Relaxed surfaces of Fr2GeO3 (C2/m)

Miller indices refer to the conventional cell with roughly a = 12.4 Å, b = 6.5 Å, c = 8.7 Å, beta = 127.1°. A slab's termination, or an adsorbate's site, needn't be the most stable one. Unless it was free, the lattice is the bulk crystal's, which may come from another functional.

A (11-1) slab (12 Fr, 6 Ge and 18 O atoms), relaxed in r2SCAN:
36
Lattice="7.043 0 0 0.6935 7.7223 0 0 0 31.2455" pbc="T T F"
Fr 2.061 4.663 8.403
Fr 6.223 0.613 9.121
O 4.307 2.897 9.213
O 5.22 5.702 9.297
Ge 5.359 4.004 9.996
O 6.978 3.485 10.281
O 2.702 6.733 10.46
Ge 4.348 6.355 10.79
Fr 2.344 1.981 11.485
O 4.566 4.674 11.539
O 5.308 7.522 11.617
Fr 0.671 5.784 12.529
Fr 5.747 2.142 13.518
O 1.204 0.463 14.327
O 2.136 3.255 14.542
Fr 4.085 5.88 14.487
Ge 2.163 1.548 15.256
O 6.664 4.45 15.53
O 3.741 1.037 15.715
Ge 1.2 3.939 15.989
O 1.226 2.232 16.703
Fr 7.014 7.329 16.759
O 2.159 5.023 16.919
Fr 4.659 3.345 17.727
Fr 3.384 7.425 18.716
O 5.791 5.687 19.629
O 5.839 0.813 19.707
Fr 1.018 3.506 19.761
Ge 6.751 6.854 20.455
O 1.354 6.476 20.785
O 3.428 2.002 20.964
Ge 5.046 1.483 21.25
O 5.879 7.507 21.949
O 6.098 2.59 22.033
Fr 4.182 4.873 22.124
Fr 1.301 0.823 22.843

A (010) slab (16 Fr, 8 Ge and 24 O atoms), relaxed in r2SCAN:
48
Lattice="8.7658 0 0 1.199 9.9253 0 0 0 29.0528" pbc="T T F"
O 0 0 8.531
Fr 5.676 1.657 9.591
Fr 2.454 4.29 9.622
Fr 7.51 5.635 9.622
Fr 4.289 8.268 9.591
Ge 0.665 1.168 9.764
O 2.39 1.223 9.818
O 8.623 2.695 9.849
O 1.341 7.231 9.849
O 7.575 8.702 9.818
Ge 9.3 8.757 9.764
O 0 0 11.066
O 4.982 4.963 11.466
O 5.139 2.289 12.75
O 2.596 3.799 12.753
Ge 4.317 3.8 12.756
Ge 5.648 6.125 12.756
O 7.369 6.126 12.753
O 4.826 7.636 12.75
Fr 8.188 3.108 12.921
Fr 1.777 6.817 12.921
Fr 2.483 0.625 12.968
Fr 7.481 9.3 12.968
O 4.982 4.963 14.027
O 0 0 15.025
Fr 5.56 1.855 16.131
Fr 2.499 4.338 16.085
Fr 7.466 5.588 16.085
Fr 4.405 8.071 16.131
Ge 0.666 1.162 16.297
O 2.387 1.163 16.3
O 8.609 2.674 16.303
O 1.356 7.252 16.303
O 7.578 8.762 16.3
Ge 9.299 8.763 16.297
O 0 0 17.587
O 4.982 4.963 17.987
O 5.125 2.268 19.204
O 2.593 3.74 19.235
O 7.372 6.186 19.235
O 4.84 7.657 19.204
Ge 4.318 3.794 19.289
Ge 5.647 6.131 19.289
Fr 2.528 0.673 19.431
Fr 7.437 9.253 19.431
Fr 8.073 3.305 19.461
Fr 1.892 6.62 19.461
O 4.982 4.963 20.521

A (20-1) slab (8 Fr, 4 Ge and 12 O atoms), relaxed in r2SCAN:
24
Lattice="6.5305 0 0 -3.2653 7.0322 0 0 0 28.1125" pbc="T T F"
Fr 0 5.001 8.543
O 3.265 5.143 8.992
Fr 3.265 2.217 9.54
O 0 2.58 10.118
Ge 3.265 5.733 10.602
O 1.282 0.003 10.927
O 5.249 0.003 10.927
Ge 0 1.297 11.267
O 3.265 4.532 11.846
Fr 0 4.868 12.369
O 0 1.764 12.929
Fr 3.265 1.806 13.539
Fr 3.265 6.048 14.574
O 0 6.09 15.184
Fr 0 2.985 15.744
O 3.265 3.322 16.266
Ge 0 6.556 16.845
O 1.984 0.818 17.186
O 4.547 0.818 17.186
Ge 3.265 2.121 17.51
O 0 5.273 17.995
Fr 3.265 5.637 18.572
O 3.265 2.711 19.12
Fr 0 2.853 19.57

A (110) slab (8 Fr, 4 Ge and 12 O atoms), relaxed in r2SCAN:
24
Lattice="7.043 0 0 -2.3342 7.3936 0 0 0 26.9446" pbc="T T F"
Fr 5.126 3.842 8.576
O 5.077 1.07 9.492
O -1.665 7.025 9.687
Fr 1.572 5.74 9.758
Ge 6.673 1.092 10.127
O 0.425 2.62 10.053
O 4.253 4.882 11.335
Ge -1.806 6.301 11.378
Fr 2.924 1.927 11.683
O 6.653 0.417 11.872
O -0.277 6.211 12.167
Fr -0.66 3.293 13.169
Fr 2.341 6.029 13.776
O 1.958 3.111 14.777
O 4.405 1.511 15.073
Fr 1.091 0.002 15.262
Ge 3.487 3.021 15.567
O 4.471 4.44 15.609
Ge 4.385 0.836 16.817
O 1.256 6.701 16.891
Fr 0.109 3.582 17.187
O 3.346 2.297 17.258
O 5.981 0.858 17.453
Fr 3.599 5.48 18.369
